Relaxed structures from a DFT study of one Ne atom in amorphous SiO2

They can include metastable forms, forms that only their symmetry keeps from distorting, and reference structures, such as a clean host or a free molecule. Many lattices were held, and may come from another functional. Learned potentials proposed many of the starting structures, and made any amorphous part.

A cell of the film with one added Ne (1 Ne, 72 O and 36 Si atoms), relaxed in r2SCAN+rVV10:
109
Lattice="11.5768 0.2785 -0.1733 0.2785 11.6497 -0.3982 -0.1733 -0.3982 12.0152" pbc="T T T"
O 3.821 11.725 -0.43
O 2.851 7.28 -0.072
O 5.151 8.756 -0.07
Si 1.241 7.001 0.018
Si 5.307 3.136 0.117
O 0.306 8.337 0.125
Si 11.207 0.382 0.224
Si 0.319 3.074 0.587
O 11.552 1.829 0.838
Si 3.831 8.299 0.752
O 2.913 9.651 0.815
O 10.89 10.918 0.828
O 4.293 4.181 0.855
O 9.389 8.631 0.978
Si 10.879 9.317 1.029
O 1.821 3.365 1.087
O 10.864 4.352 1.119
O 5.779 2.057 1.253
O 1.047 6.29 1.441
Si 3.122 3.788 1.922
O 7.111 7.501 1.998
O 9.42 6.238 2.089
O 4.409 7.673 2.139
Si 8.714 7.683 2.136
Ne 6.975 4.703 2.238
Si 10.444 5.068 2.49
O 11.327 9.152 2.584
Si 5.118 1.793 2.736
O 3.674 2.533 2.781
O 2.762 5.005 2.929
Si 5.831 7.879 2.937
Si 1.484 6.001 2.959
O 4.848 0.246 3.143
O 5.979 9.456 3.221
O 9.744 3.954 3.386
O 0.139 5.308 3.545
O 9.037 8.362 3.588
O 6.128 2.503 3.773
O 1.836 7.339 3.782
Si 10.385 9.201 3.915
Si 5.465 10.807 3.908
O 5.887 7.002 4.303
O 9.94 10.695 4.307
O 9.43 1.68 4.528
Si 9.458 3.282 4.793
O 6.654 11.459 4.764
O 4.288 10.394 4.934
Si 6.444 3.281 5.146
O 11.286 8.504 5.057
O 7.974 3.779 5.209
Si 1.294 7.893 5.211
O 5.484 4.568 5.31
Si 9.583 0.418 5.523
O 2.077 9.238 5.617
Si 5.635 6.148 5.663
O 10.546 3.695 5.943
O 1.57 6.686 6.242
Si 3.258 10.189 6.158
O 6.259 2.208 6.347
O 4.25 6.695 6.301
O 10.931 0.632 6.385
Si 6.734 0.667 6.467
O 8.339 0.466 6.584
O 6.839 6.272 6.753
O 2.446 0.015 6.927
Si 2.881 6.351 7.11
Si 10.277 3.926 7.545
O 2.867 4.799 7.473
O 9.05 4.944 7.549
O 3.839 9.532 7.536
O 5.941 0.111 7.758
Si 10.903 1.123 7.928
O 3.234 2.324 7.972
Si 7.852 5.904 7.972
O 9.955 2.435 8.134
Si 2.368 0.985 8.206
O 10.636 11.491 8.342
O 2.773 7.28 8.433
O 7.161 9.539 8.395
O 0.816 1.306 8.509
O 11.464 4.544 8.469
O 8.523 7.286 8.493
Si 3.286 3.788 8.65
Si 6.755 11.072 8.709
Si 3.609 8.599 8.851
O 4.733 4.188 9.222
O 7.141 5.092 9.179
O 5.056 8.077 9.335
Si 8.124 8.605 9.316
O 2.958 0.253 9.505
Si 9.561 11.171 9.497
O 7.828 0.167 9.6
O 9.395 9.551 9.701
O 2.215 3.883 9.852
O 5.636 11.169 9.863
Si 0.649 4.199 10.078
O 2.836 9.293 10.096
Si 5.931 4.712 10.167
O 7.298 8.135 10.64
Si 4.039 0.354 10.684
Si 5.756 7.655 10.73
O 0.559 5.641 10.84
O 4.36 1.895 10.985
O 0.052 3.005 11.012
O 5.576 6.069 10.967
O 9.847 0.253 11.196
O 6.252 3.591 11.314
O 1.071 10.746 11.338
Si 2.551 10.137 11.465

A cell of the film with one added Ne (1 Ne, 72 O and 36 Si atoms), relaxed in r2SCAN+rVV10:
109
Lattice="11.5768 0.2785 -0.1733 0.2785 11.6497 -0.3982 -0.1733 -0.3982 12.0152" pbc="T T T"
O 2.833 7.275 -0.107
O 5.13 8.761 -0.096
Si 1.225 6.987 -0.018
Si 5.28 3.123 0.09
O 0.285 8.32 0.073
Si 11.17 0.371 0.188
Si 0.284 3.052 0.578
Si 3.809 8.293 0.723
O 11.492 1.812 0.829
O 4.254 4.156 0.827
O 2.891 9.644 0.788
O 10.825 10.89 0.757
O 9.366 8.577 0.922
Si 10.843 9.29 0.968
O 1.787 3.323 1.087
O 10.842 4.351 1.099
O 5.759 2.046 1.223
O 1.032 6.281 1.407
Si 3.093 3.763 1.905
O 7.083 7.461 1.975
O 9.382 6.212 2.103
O 4.384 7.659 2.108
Si 8.685 7.66 2.103
Si 10.427 5.053 2.479
O 11.304 9.144 2.522
Si 5.108 1.786 2.71
O 3.66 2.517 2.767
O 2.739 4.989 2.902
Si 1.468 5.995 2.926
Si 5.805 7.855 2.912
O 4.848 0.238 3.118
O 5.961 9.434 3.186
O 9.755 3.925 3.375
O 0.123 5.309 3.52
O 9.008 8.391 3.528
O 6.124 2.515 3.729
O 1.825 7.336 3.741
Si 10.369 9.209 3.854
Si 5.459 10.788 3.875
O 5.856 6.984 4.284
O 9.934 10.702 4.251
O 9.383 1.674 4.521
O 6.654 11.431 4.73
Si 9.434 3.273 4.783
O 4.282 10.382 4.904
O 11.271 8.513 4.998
Si 6.431 3.273 5.115
O 7.953 3.796 5.178
Si 1.277 7.892 5.167
O 5.456 4.548 5.295
Ne 9.48 6.362 5.3
Si 9.565 0.404 5.497
Si 5.607 6.129 5.646
O 2.063 9.234 5.576
O 10.512 3.672 5.946
Si 3.245 10.182 6.122
O 1.543 6.685 6.202
O 10.92 0.619 6.349
O 6.261 2.183 6.302
O 4.223 6.676 6.286
Si 6.726 0.64 6.435
O 8.329 0.425 6.567
O 6.815 6.247 6.735
O 2.434 0.01 6.885
Si 2.845 6.347 7.085
Si 10.241 3.883 7.549
O 2.817 4.798 7.462
O 3.814 9.525 7.504
O 8.995 4.875 7.58
O 5.921 0.09 7.722
Si 10.891 1.082 7.901
O 3.206 2.319 7.932
Si 7.82 5.881 7.96
O 9.938 2.386 8.13
Si 2.355 0.971 8.17
O 10.624 11.435 8.292
O 2.731 7.284 8.4
O 7.142 9.513 8.357
O 0.801 1.268 8.489
O 11.431 4.511 8.46
O 8.514 7.263 8.455
Si 3.251 3.777 8.625
Si 6.739 11.048 8.671
Si 3.574 8.597 8.821
O 4.698 4.178 9.196
O 7.092 5.114 9.182
O 5.019 8.072 9.307
Si 8.102 8.579 9.282
O 2.96 0.239 9.462
Si 9.545 11.143 9.453
O 7.815 0.142 9.552
O 9.369 9.527 9.681
O 2.187 3.847 9.834
O 5.628 11.146 9.832
Si 0.624 4.17 10.064
O 2.802 9.293 10.066
Si 5.881 4.714 10.155
Si 4.032 0.337 10.649
O 7.267 8.104 10.598
Si 5.718 7.648 10.7
O 0.544 5.617 10.813
O 4.354 1.878 10.948
O 0.027 2.98 11.003
O 5.507 6.066 10.952
O 9.838 0.253 11.133
O 6.217 3.596 11.299
O 1.051 10.75 11.328
Si 2.529 10.133 11.44
O 3.632 11.316 11.551

A cell of the film with one added Ne (1 Ne, 72 O and 36 Si atoms), relaxed in r2SCAN+rVV10:
109
Lattice="11.4081 0.2231 0.1478 0.2229 12.0445 -0.0939 0.1478 -0.094 12.0392" pbc="T T T"
O 3.111 10.221 0.082
Si 1.764 9.326 0.192
Si 6.131 0.239 0.408
O 10.658 7.312 0.35
O 7.457 11.132 0.428
O 2.207 7.841 0.601
O 2.988 0.737 0.715
Si 7.954 9.626 0.714
O 9.571 9.75 0.666
O 8.226 3.859 0.784
Si 1.983 6.351 1.176
O 0.74 9.841 1.33
O 10.714 1.431 1.462
O 5.385 0.457 1.82
Si 10.569 6.993 1.935
Si 10.606 9.876 1.924
Si 3.808 0.743 2.11
Si 8.238 4.768 2.124
O 0.629 6.147 2.074
O 3.142 5.904 2.187
O 9.358 5.949 2.171
O 7.617 9.132 2.221
O 6.743 5.394 2.251
O 10.436 8.432 2.698
O 10.289 11.21 2.786
Si 10.142 0.795 2.859
O 3.792 2.102 2.996
O 3.606 11.533 2.961
O 8.585 1.271 3.055
O 5.731 7.638 3.22
O 8.542 3.823 3.398
Si 6.055 6.078 3.543
Si 6.693 8.91 3.529
O 5.877 10.268 3.719
Si 3.169 5.827 3.794
Si 7.884 2.449 3.939
O 6.27 2.613 3.877
O 11.129 1.336 4.036
O 4.702 5.403 4.09
Si 4.657 11.194 4.169
Si 4.792 2.101 4.311
O 2.761 7.293 4.381
O 2.259 4.686 4.495
O 4.983 0.569 4.822
O 7.114 5.957 4.756
O 7.479 8.534 4.917
O 0.317 7.207 5.322
O 3.841 10.42 5.294
Si 0.406 1.152 5.37
O 8.267 2.154 5.469
O 4.011 2.928 5.455
O 1.54 11.879 5.484
O 1.356 2.464 5.574
Si 1.828 7.718 5.636
Si 2.532 3.584 5.668
Si 7.627 7.125 5.744
O 1.679 9.292 5.935
O 9.179 6.81 6.003
Si 2.461 10.687 6.069
O 10 3.875 6.514
O 10.561 1.359 6.579
Si 9.312 2.404 6.65
Si 10.611 7.194 6.601
O 2.431 7.029 6.96
O 2.574 4.378 7.096
O 6.758 7.046 7.116
O 11.173 5.971 7.528
O 10.415 8.553 7.472
O 2.947 11.083 7.562
Si 2.935 5.787 7.85
Si 10.522 4.553 7.897
O 8.439 2.446 8.034
O 4.527 5.956 8.069
O 6.726 4.584 8.163
Si 6.112 6.09 8.272
O 1.804 1.393 8.518
O 11.456 3.488 8.659
O 9.22 4.808 8.831
Si 2.249 11.876 8.762
Si 7.951 3.783 8.852
Si 9.936 8.647 9.004
O 0.801 11.213 8.967
O 8.38 8.274 9.191
O 2.208 5.919 9.294
Si 1.055 2.456 9.478
O 10.165 10.08 9.676
O 6.442 6.716 9.762
O 10.82 7.573 9.818
O 2.117 3.493 10.094
O 3.093 11.808 10.118
Si 11.505 10.67 10.338
O 7.535 3.408 10.352
Si 7.725 7.45 10.432
Si 1.647 4.983 10.482
O 0.419 1.758 10.798
O 11.412 5.27 10.761
O 1.115 9.343 10.813
O 8.809 6.348 10.988
Si 10.428 6.543 10.98
O 5.363 11.652 11.319
O 9.334 1.8 11.382
Si 3.761 11.552 11.534
O 11.109 11.702 11.498
Si 8.017 2.66 11.693
O 7.469 8.49 11.665
Si 10.745 1.229 11.882
O 2.233 5.303 11.931
Ne 5.038 4.183 12.008
O 6.872 1.592 12.072

A cell of the film with one added Ne (1 Ne, 72 O and 36 Si atoms), relaxed in r2SCAN+rVV10:
109
Lattice="11.4081 0.2231 0.1478 0.2229 12.0445 -0.0939 0.1478 -0.094 12.0392" pbc="T T T"
O 3.109 10.223 0.083
Si 1.762 9.328 0.192
Si 6.131 0.241 0.407
O 10.656 7.313 0.35
O 7.458 11.133 0.424
O 2.207 7.843 0.602
O 2.988 0.737 0.718
Si 7.954 9.627 0.71
O 9.57 9.751 0.664
O 8.233 3.855 0.783
Si 1.986 6.353 1.176
O 0.737 9.841 1.33
O 10.696 1.422 1.46
O 5.387 0.456 1.82
Ne 1.298 3.186 1.884
Si 10.569 6.992 1.935
Si 10.604 9.874 1.925
Si 3.81 0.741 2.113
Si 8.242 4.763 2.123
O 0.631 6.151 2.073
O 6.746 5.388 2.248
O 3.143 5.906 2.189
O 9.361 5.945 2.171
O 7.615 9.132 2.216
O 10.432 8.43 2.698
O 10.285 11.205 2.79
Si 10.135 0.789 2.861
O 3.794 2.098 3.002
O 3.609 11.531 2.963
O 8.579 1.263 3.063
O 5.735 7.634 3.216
O 8.544 3.817 3.397
Si 6.058 6.074 3.54
Si 6.695 8.907 3.526
O 5.878 10.264 3.721
Si 3.172 5.828 3.796
Si 7.883 2.447 3.943
O 6.269 2.613 3.883
O 11.127 1.334 4.032
O 4.705 5.402 4.089
Si 4.659 11.191 4.171
Si 4.793 2.098 4.317
O 2.765 7.294 4.384
O 2.262 4.687 4.497
O 4.985 0.566 4.826
O 7.119 5.953 4.752
O 7.484 8.53 4.912
O 0.32 7.205 5.321
O 3.841 10.417 5.295
Si 0.405 1.152 5.367
O 8.266 2.156 5.473
O 4.01 2.925 5.46
O 1.541 11.879 5.481
O 1.355 2.464 5.569
Si 1.829 7.718 5.637
Si 2.531 3.583 5.668
Si 7.63 7.122 5.74
O 1.679 9.292 5.937
O 9.182 6.806 6.001
Si 2.462 10.688 6.069
O 10.002 3.874 6.517
O 10.562 1.358 6.577
Si 10.614 7.191 6.599
Si 9.313 2.404 6.653
O 2.43 7.029 6.963
O 2.572 4.377 7.096
O 6.76 7.044 7.11
O 11.175 5.97 7.529
O 10.418 8.551 7.469
O 2.948 11.087 7.561
Si 2.936 5.786 7.85
Si 10.523 4.552 7.9
O 8.442 2.446 8.038
O 4.528 5.955 8.064
O 6.728 4.583 8.159
Si 6.114 6.09 8.267
O 1.802 1.395 8.521
O 11.454 3.487 8.664
O 9.22 4.809 8.833
Si 2.249 11.878 8.762
Si 7.951 3.784 8.853
Si 9.938 8.646 9.001
O 0.803 11.212 8.965
O 8.382 8.271 9.186
O 2.211 5.918 9.295
Si 1.054 2.456 9.483
O 10.166 10.079 9.671
O 6.443 6.716 9.757
O 10.821 7.573 9.817
O 2.116 3.493 10.098
O 3.091 11.811 10.119
Si 11.504 10.668 10.334
O 7.529 3.411 10.353
Si 7.726 7.45 10.428
Si 1.65 4.985 10.484
O 0.418 1.758 10.805
O 11.415 5.272 10.764
O 1.115 9.343 10.812
O 8.809 6.349 10.986
Si 10.429 6.544 10.98
O 5.362 11.654 11.319
O 9.332 1.798 11.371
Si 3.76 11.554 11.536
O 11.106 11.7 11.493
Si 8.018 2.66 11.69
O 7.47 8.492 11.66
Si 10.739 1.226 11.88
O 2.242 5.308 11.93
O 6.871 1.594 12.072

A cell of the film with one added Ne (1 Ne, 72 O and 36 Si atoms), relaxed in r2SCAN+rVV10:
109
Lattice="11.4081 0.2231 0.1478 0.2229 12.0445 -0.0939 0.1478 -0.094 12.0392" pbc="T T T"
O 3.124 10.233 0.079
Si 1.778 9.335 0.178
O 10.673 7.322 0.338
Si 6.146 0.248 0.394
O 7.474 11.143 0.412
O 2.221 7.847 0.578
O 3.005 0.747 0.704
Si 7.969 9.636 0.7
O 9.586 9.759 0.652
O 8.24 3.866 0.772
Si 2 6.36 1.162
O 0.754 9.844 1.319
O 10.727 1.441 1.451
O 5.402 0.466 1.807
Si 10.584 7.002 1.922
Si 10.62 9.883 1.912
Si 3.825 0.752 2.099
Si 8.254 4.776 2.112
O 0.645 6.157 2.06
O 6.759 5.402 2.238
O 3.159 5.921 2.177
O 9.374 5.956 2.156
O 7.631 9.143 2.207
O 10.447 8.439 2.686
Si 10.157 0.803 2.848
O 10.304 11.218 2.772
O 8.6 1.279 3.046
O 3.809 2.11 2.986
O 3.625 11.542 2.951
O 5.749 7.648 3.208
O 8.558 3.831 3.386
Si 6.071 6.088 3.53
Si 6.71 8.92 3.516
O 5.895 10.278 3.71
Si 3.186 5.841 3.783
Si 7.9 2.458 3.928
O 6.286 2.622 3.868
O 11.145 1.343 4.024
O 4.719 5.415 4.078
Si 4.675 11.203 4.16
Si 4.808 2.111 4.301
O 2.78 7.306 4.373
O 2.275 4.698 4.482
O 7.132 5.967 4.742
O 4.999 0.579 4.814
O 7.5 8.543 4.902
O 0.337 7.217 5.313
O 3.858 10.429 5.284
Si 0.422 1.163 5.357
O 4.026 2.94 5.444
O 8.284 2.166 5.458
O 1.558 11.891 5.473
O 1.372 2.476 5.559
Si 1.846 7.73 5.628
Si 2.547 3.596 5.654
Si 7.646 7.134 5.729
O 1.695 9.304 5.927
O 9.199 6.818 5.987
Si 2.479 10.699 6.059
O 10.016 3.887 6.505
O 10.578 1.37 6.567
Si 9.328 2.415 6.64
Si 10.628 7.204 6.589
O 2.45 7.042 6.953
O 2.589 4.39 7.082
O 6.779 7.057 7.101
O 11.189 5.982 7.519
O 10.429 8.564 7.458
O 2.964 11.095 7.551
Si 2.955 5.797 7.838
Si 10.54 4.563 7.888
O 8.457 2.455 8.025
O 6.747 4.595 8.148
O 4.547 5.962 8.05
Si 6.132 6.1 8.256
O 1.823 1.404 8.509
O 11.473 3.496 8.647
Si 7.968 3.793 8.842
O 9.238 4.816 8.824
Si 2.265 11.886 8.752
Si 9.95 8.661 8.99
O 0.817 11.226 8.955
O 8.395 8.288 9.178
O 2.233 5.93 9.285
Si 1.071 2.465 9.467
Ne 3.963 8.689 9.514
O 6.458 6.728 9.746
O 10.18 10.094 9.662
O 10.835 7.589 9.805
O 2.133 3.503 10.082
O 3.107 11.814 10.109
O 7.546 3.419 10.341
Si 11.519 10.683 10.325
Si 7.741 7.462 10.418
Si 1.667 4.994 10.472
O 11.432 5.286 10.746
O 0.433 1.769 10.788
O 1.131 9.357 10.799
O 8.826 6.362 10.973
Si 10.445 6.556 10.966
O 5.378 11.657 11.308
O 9.349 1.81 11.369
Si 3.776 11.56 11.525
O 11.122 11.713 11.486
Si 8.031 2.669 11.68
O 7.483 8.5 11.652
Si 10.759 1.24 11.871
O 2.253 5.306 11.923
O 6.884 1.602 12.056

A cell of the film with one added Ne (1 Ne, 72 O and 36 Si atoms), relaxed in r2SCAN+rVV10:
109
Lattice="11.4081 0.2231 0.1478 0.2229 12.0445 -0.0939 0.1478 -0.094 12.0392" pbc="T T T"
O 3.109 10.218 0.08
Si 1.759 9.325 0.189
O 10.653 7.314 0.35
Si 6.129 0.24 0.408
O 7.454 11.132 0.427
O 2.199 7.839 0.596
O 2.985 0.732 0.719
Si 7.952 9.626 0.715
O 9.569 9.752 0.666
O 8.221 3.859 0.786
Si 1.98 6.349 1.174
O 0.737 9.841 1.329
O 10.714 1.43 1.463
O 5.384 0.459 1.821
Si 10.566 6.993 1.934
Si 10.604 9.876 1.925
Si 3.806 0.74 2.113
Si 8.234 4.768 2.126
O 0.625 6.144 2.071
O 3.139 5.909 2.189
O 9.354 5.949 2.171
O 7.616 9.133 2.222
O 6.74 5.396 2.251
O 10.434 8.431 2.698
O 10.288 11.21 2.787
Si 10.142 0.795 2.86
O 3.788 2.097 3.001
O 3.609 11.528 2.963
O 8.585 1.271 3.054
O 5.731 7.642 3.224
O 8.537 3.823 3.4
Si 6.052 6.081 3.544
Si 6.695 8.912 3.533
O 5.882 10.271 3.726
Si 3.166 5.831 3.795
Si 7.882 2.447 3.94
O 6.267 2.609 3.881
O 11.128 1.336 4.037
O 4.7 5.407 4.091
Si 4.657 11.192 4.174
Si 4.789 2.1 4.315
O 2.759 7.297 4.383
O 2.256 4.689 4.496
O 4.977 0.569 4.83
O 7.112 5.958 4.757
O 7.484 8.534 4.919
O 0.317 7.207 5.324
O 3.84 10.415 5.296
Si 0.406 1.154 5.37
O 8.267 2.15 5.469
O 4.008 2.932 5.457
O 1.544 11.883 5.484
O 1.354 2.468 5.574
Si 1.825 7.721 5.638
Si 2.529 3.588 5.668
Si 7.628 7.124 5.745
O 1.674 9.295 5.937
O 9.18 6.804 6.001
Si 2.461 10.688 6.071
O 9.996 3.873 6.516
O 10.562 1.359 6.581
Si 10.61 7.191 6.601
Si 9.31 2.401 6.652
O 2.429 7.033 6.963
Ne 8.634 11.165 7.011
O 2.571 4.382 7.096
O 6.761 7.047 7.116
O 11.171 5.97 7.53
O 10.41 8.552 7.469
O 2.947 11.084 7.563
Si 10.519 4.551 7.898
Si 2.935 5.79 7.85
O 8.436 2.444 8.036
O 4.527 5.959 8.065
O 6.724 4.584 8.162
Si 6.112 6.091 8.271
O 1.804 1.395 8.518
O 11.452 3.486 8.66
O 9.217 4.806 8.832
Si 2.247 11.878 8.762
Si 7.948 3.782 8.853
Si 9.932 8.651 9.002
O 0.799 11.216 8.966
O 8.376 8.278 9.191
O 2.211 5.923 9.296
Si 1.054 2.456 9.478
O 10.163 10.084 9.671
O 6.441 6.717 9.761
O 10.816 7.578 9.817
O 2.115 3.495 10.091
O 3.089 11.81 10.12
Si 11.501 10.672 10.335
O 7.53 3.408 10.353
Si 7.723 7.452 10.432
Si 1.648 4.985 10.482
O 0.419 1.758 10.799
O 11.413 5.275 10.759
O 1.11 9.345 10.811
O 8.808 6.35 10.985
Si 10.427 6.546 10.978
O 5.36 11.652 11.321
O 9.335 1.805 11.383
Si 3.758 11.55 11.536
O 11.104 11.704 11.496
Si 8.016 2.661 11.693
O 7.468 8.489 11.667
Si 10.744 1.23 11.883
O 2.237 5.299 11.932
O 6.871 1.592 12.071

A cell of the film with one added Ne (1 Ne, 72 O and 36 Si atoms), relaxed in r2SCAN+rVV10:
109
Lattice="11.4081 0.2231 0.1478 0.2229 12.0445 -0.0939 0.1478 -0.094 12.0392" pbc="T T T"
O 3.116 10.213 0.102
Si 1.769 9.318 0.206
Si 6.138 0.231 0.422
O 10.662 7.305 0.365
O 7.463 11.123 0.445
O 2.212 7.832 0.611
O 2.996 0.729 0.729
Si 7.96 9.617 0.731
O 9.576 9.741 0.682
O 8.229 3.85 0.802
Si 1.992 6.342 1.188
O 0.745 9.83 1.346
O 10.719 1.423 1.478
O 5.392 0.452 1.834
Si 10.576 6.984 1.95
Si 10.611 9.866 1.94
Si 3.815 0.736 2.125
Si 8.245 4.76 2.141
O 0.637 6.138 2.085
O 3.15 5.899 2.202
O 9.366 5.939 2.186
O 7.623 9.122 2.237
O 6.75 5.388 2.269
O 10.442 8.422 2.714
O 10.296 11.202 2.8
Si 10.148 0.787 2.875
O 3.797 2.093 3.012
O 3.614 11.525 2.975
O 8.591 1.263 3.072
O 5.737 7.631 3.239
O 8.548 3.815 3.415
Si 6.699 8.903 3.546
Si 6.061 6.071 3.561
O 5.885 10.262 3.735
Si 3.175 5.82 3.809
O 6.275 2.604 3.894
Si 7.89 2.441 3.956
O 11.134 1.328 4.051
O 4.708 5.396 4.106
Si 4.664 11.186 4.184
Si 4.797 2.093 4.327
O 2.766 7.285 4.397
O 2.264 4.678 4.508
O 4.988 0.562 4.839
O 7.119 5.95 4.775
O 7.487 8.527 4.934
O 0.324 7.197 5.34
O 3.846 10.411 5.307
Si 0.411 1.145 5.385
O 8.273 2.147 5.486
O 4.016 2.921 5.471
O 1.546 11.872 5.499
O 1.361 2.457 5.588
Si 2.536 3.577 5.682
Si 1.833 7.71 5.652
Si 7.633 7.119 5.762
O 1.683 9.285 5.948
O 9.185 6.801 6.021
Si 2.466 10.679 6.082
O 10.005 3.868 6.533
O 10.566 1.352 6.595
Si 10.617 7.185 6.619
Si 9.317 2.397 6.667
O 2.44 7.026 6.977
O 2.578 4.373 7.109
O 6.763 7.043 7.132
O 11.179 5.963 7.547
O 10.42 8.546 7.487
O 2.952 11.073 7.575
Si 10.53 4.544 7.916
Si 2.942 5.78 7.864
O 8.445 2.438 8.052
O 4.534 5.944 8.082
O 6.737 4.579 8.176
Si 6.119 6.084 8.287
O 1.815 1.384 8.535
O 11.465 3.477 8.674
Si 2.256 11.865 8.777
Si 7.958 3.776 8.87
O 9.229 4.797 8.852
Si 9.941 8.641 9.02
O 0.807 11.207 8.983
O 8.385 8.267 9.206
O 2.215 5.913 9.308
Ne 3.886 8.671 9.437
Si 1.064 2.446 9.494
O 10.17 10.074 9.691
O 6.448 6.707 9.777
O 10.825 7.568 9.833
O 2.124 3.486 10.107
O 3.101 11.793 10.132
O 7.536 3.402 10.369
Si 7.731 7.443 10.448
Si 11.508 10.664 10.353
Si 1.656 4.976 10.497
O 0.428 1.748 10.814
O 11.421 5.265 10.777
O 1.119 9.338 10.828
O 8.815 6.342 11.003
Si 10.434 6.536 10.995
O 5.37 11.64 11.335
O 9.343 1.799 11.396
O 11.11 11.696 11.513
Si 3.768 11.541 11.55
Si 8.023 2.654 11.708
O 7.474 8.482 11.682
Si 10.751 1.223 11.897
O 2.248 5.294 11.944
O 6.88 1.582 12.084

A cell of the film with one added Ne (1 Ne, 72 O and 36 Si atoms), relaxed in r2SCAN+rVV10:
109
Lattice="11.4081 0.2231 0.1478 0.2229 12.0445 -0.0939 0.1478 -0.094 12.0392" pbc="T T T"
O 3.109 10.217 0.073
Ne 4.97 6.968 0.241
Si 1.752 9.336 0.187
O 10.646 7.324 0.339
Si 6.128 0.25 0.397
O 7.46 11.149 0.417
O 2.175 7.847 0.604
O 2.984 0.734 0.707
Si 7.954 9.64 0.695
O 9.57 9.764 0.657
O 8.211 3.875 0.767
Si 1.964 6.353 1.173
O 0.734 9.866 1.324
O 10.704 1.437 1.452
O 5.383 0.469 1.81
Si 10.554 7.003 1.923
Si 10.601 9.889 1.918
Si 3.805 0.746 2.101
Si 8.222 4.78 2.11
O 0.607 6.14 2.062
O 6.725 5.4 2.237
O 3.121 5.91 2.188
O 9.335 5.968 2.158
O 7.604 9.136 2.196
O 10.433 8.442 2.687
O 10.278 11.22 2.783
Si 10.134 0.804 2.851
O 8.577 1.281 3.045
O 3.782 2.102 2.99
O 3.609 11.532 2.95
O 5.723 7.647 3.214
O 8.53 3.833 3.381
Si 6.045 6.086 3.534
Si 6.691 8.917 3.513
O 5.881 10.277 3.714
Si 3.16 5.837 3.793
Si 7.875 2.46 3.927
O 6.26 2.619 3.869
O 11.123 1.347 4.026
O 4.694 5.413 4.084
Si 4.656 11.198 4.162
Si 4.784 2.106 4.304
O 2.76 7.305 4.378
O 2.25 4.697 4.497
O 7.113 5.963 4.739
O 4.976 0.575 4.817
O 7.49 8.539 4.894
O 0.317 7.211 5.31
O 3.836 10.424 5.283
Si 0.4 1.16 5.36
O 4.003 2.935 5.447
O 8.262 2.169 5.457
O 1.536 11.887 5.472
O 1.349 2.472 5.569
Si 1.824 7.728 5.631
Si 2.525 3.592 5.665
Si 7.628 7.132 5.725
O 1.672 9.302 5.93
O 9.179 6.814 5.991
Si 2.457 10.696 6.059
O 9.998 3.882 6.506
O 10.554 1.365 6.568
Si 9.306 2.412 6.639
Si 10.611 7.198 6.588
O 2.423 7.038 6.957
O 2.57 4.385 7.093
O 6.753 7.06 7.091
O 11.17 5.977 7.519
O 10.422 8.561 7.455
O 2.945 11.095 7.55
Si 2.933 5.796 7.843
Si 10.521 4.558 7.89
O 8.432 2.454 8.023
O 6.728 4.598 8.141
O 4.525 5.967 8.052
Si 6.112 6.103 8.249
O 1.806 1.402 8.516
O 11.455 3.494 8.651
Si 7.945 3.793 8.838
O 9.218 4.812 8.824
Si 2.248 11.884 8.754
Si 9.939 8.657 8.985
O 0.8 11.222 8.958
O 8.384 8.28 9.162
O 2.213 5.93 9.291
Si 1.053 2.465 9.473
O 6.444 6.732 9.736
O 10.162 10.09 9.659
O 10.821 7.586 9.806
O 2.114 3.503 10.088
O 3.091 11.807 10.11
O 7.52 3.419 10.336
Si 11.497 10.681 10.327
Si 7.727 7.466 10.407
Si 1.647 4.994 10.476
O 0.415 1.768 10.792
O 11.412 5.284 10.752
O 1.105 9.356 10.809
O 8.806 6.362 10.968
Si 10.425 6.556 10.967
O 5.361 11.65 11.313
O 9.328 1.82 11.371
Si 3.759 11.549 11.527
O 11.092 11.715 11.481
O 7.477 8.514 11.634
Si 8.007 2.674 11.677
Si 10.735 1.241 11.872
O 2.235 5.311 11.926
O 6.862 1.604 12.055
